Relaxed structures: Mn7InN2

One point defect at a time was put into Mn7InN2: N vacancy; Mn vacancy (site 3 of 4). The perfect cell has 40 atoms. Its lattice was held, and the atoms relaxed.

Mn7InN2 (P4/mmm), spin-polarized, relaxed in r2SCAN:
{"group": "P4/mmm", "cell": {"a": 4.011, "c": 8.025}, "sites": [["In", "1d", 0.5, 0.5, 0.5], ["Mn", "1a", 0, 0, 0], ["Mn", "1b", 0, 0, 0.5], ["Mn", "1c", 0.5, 0.5, 0], ["Mn", "4i", 0, 0.5, 0.2438], ["N", "2g", 0, 0, 0.2481]]}

Mn7InN2 (P4/mmm), spin-polarized, relaxed in PBEsol (doubtful):
{"group": "P4/mmm", "cell": {"a": 3.73, "c": 7.643}, "sites": [["In", "1d", 0.5, 0.5, 0.5], ["Mn", "1a", 0, 0, 0], ["Mn", "1b", 0, 0, 0.5], ["Mn", "1c", 0.5, 0.5, 0], ["Mn", "4i", 0, 0.5, 0.2237], ["N", "2g", 0, 0, 0.2498]]}

A neutral N vacancy in Mn7InN2 (P4/mmm), 40-atom cell, spin-polarized, relaxed in r2SCAN:
{"group": "I4mm", "cell": {"a": 8.023, "c": 16.049}, "sites": [["In", "8c", 0.2488, 0.2488, 0.249], ["Mn", "2a", 0, 0, 0.0037], ["Mn", "2a", 0, 0, 0.2489], ["Mn", "2a", 0, 0, 0.5004], ["Mn", "2a", 0, 0, 0.7504], ["Mn", "4b", 0, 0.5, 0.0005], ["Mn", "4b", 0, 0.5, 0.2496], ["Mn", "8c", 0.2479, 0.2479, 0.0012], ["Mn", "8d", 0, 0.2458, 0.1196], ["Mn", "8d", 0, 0.2497, 0.8781], ["Mn", "8d", 0, 0.2503, 0.378], ["Mn", "8d", 0, 0.2508, 0.6222], ["N", "2a", 0, 0, 0.3776], ["N", "2a", 0, 0, 0.6243], ["N", "2a", 0, 0, 0.8764], ["N", "4b", 0, 0.5, 0.1243], ["N", "4b", 0, 0.5, 0.3761]]}

A neutral N vacancy in Mn7InN2 (P4/mmm), 40-atom cell, spin-polarized, relaxed in PBEsol (doubtful):
{"group": "I4mm", "cell": {"a": 7.459, "c": 15.286}, "sites": [["In", "8c", 0.2486, 0.2486, 0.249], ["Mn", "2a", 0, 0, 0.0025], ["Mn", "2a", 0, 0, 0.2426], ["Mn", "2a", 0, 0, 0.5], ["Mn", "2a", 0, 0, 0.751], ["Mn", "4b", 0, 0.5, 0.0002], ["Mn", "4b", 0, 0.5, 0.2486], ["Mn", "8c", 0.2458, 0.2458, 0.0024], ["Mn", "8d", 0, 0.2409, 0.1129], ["Mn", "8d", 0, 0.25, 0.3872], ["Mn", "8d", 0, 0.2502, 0.888], ["Mn", "8d", 0, 0.2503, 0.6122], ["N", "2a", 0, 0, 0.3745], ["N", "2a", 0, 0, 0.6253], ["N", "2a", 0, 0, 0.878], ["N", "4b", 0, 0.5, 0.1233], ["N", "4b", 0, 0.5, 0.3751]]}

A neutral Mn vacancy (site 3 of 4) in Mn7InN2 (P4/mmm), 40-atom cell, spin-polarized, relaxed in r2SCAN:
{"group": "I4/mmm", "cell": {"a": 8.023, "c": 16.049}, "sites": [["In", "4d", 0, 0.5, 0.25], ["In", "4e", 0, 0, 0.2515], ["Mn", "2a", 0, 0, 0], ["Mn", "4c", 0, 0.5, 0], ["Mn", "8f", 0.25, 0.25, 0.25], ["Mn", "8h", 0.2442, 0.2442, 0], ["Mn", "16n", 0, 0.2487, 0.1221], ["Mn", "16n", 0, 0.2526, 0.379], ["N", "16m", 0.2486, 0.2486, 0.3766]]}

A neutral Mn vacancy (site 3 of 4) in Mn7InN2 (P4/mmm), 40-atom cell, spin-polarized, relaxed in PBEsol (doubtful):
{"group": "I4/mmm", "cell": {"a": 7.459, "c": 15.286}, "sites": [["In", "4d", 0, 0.5, 0.25], ["In", "4e", 0, 0, 0.2528], ["Mn", "2a", 0, 0, 0], ["Mn", "4c", 0, 0.5, 0], ["Mn", "8f", 0.25, 0.25, 0.25], ["Mn", "8h", 0.2384, 0.2384, 0], ["Mn", "16n", 0, 0.2493, 0.1146], ["Mn", "16n", 0, 0.2543, 0.3904], ["N", "16m", 0.2477, 0.2477, 0.3767]]}
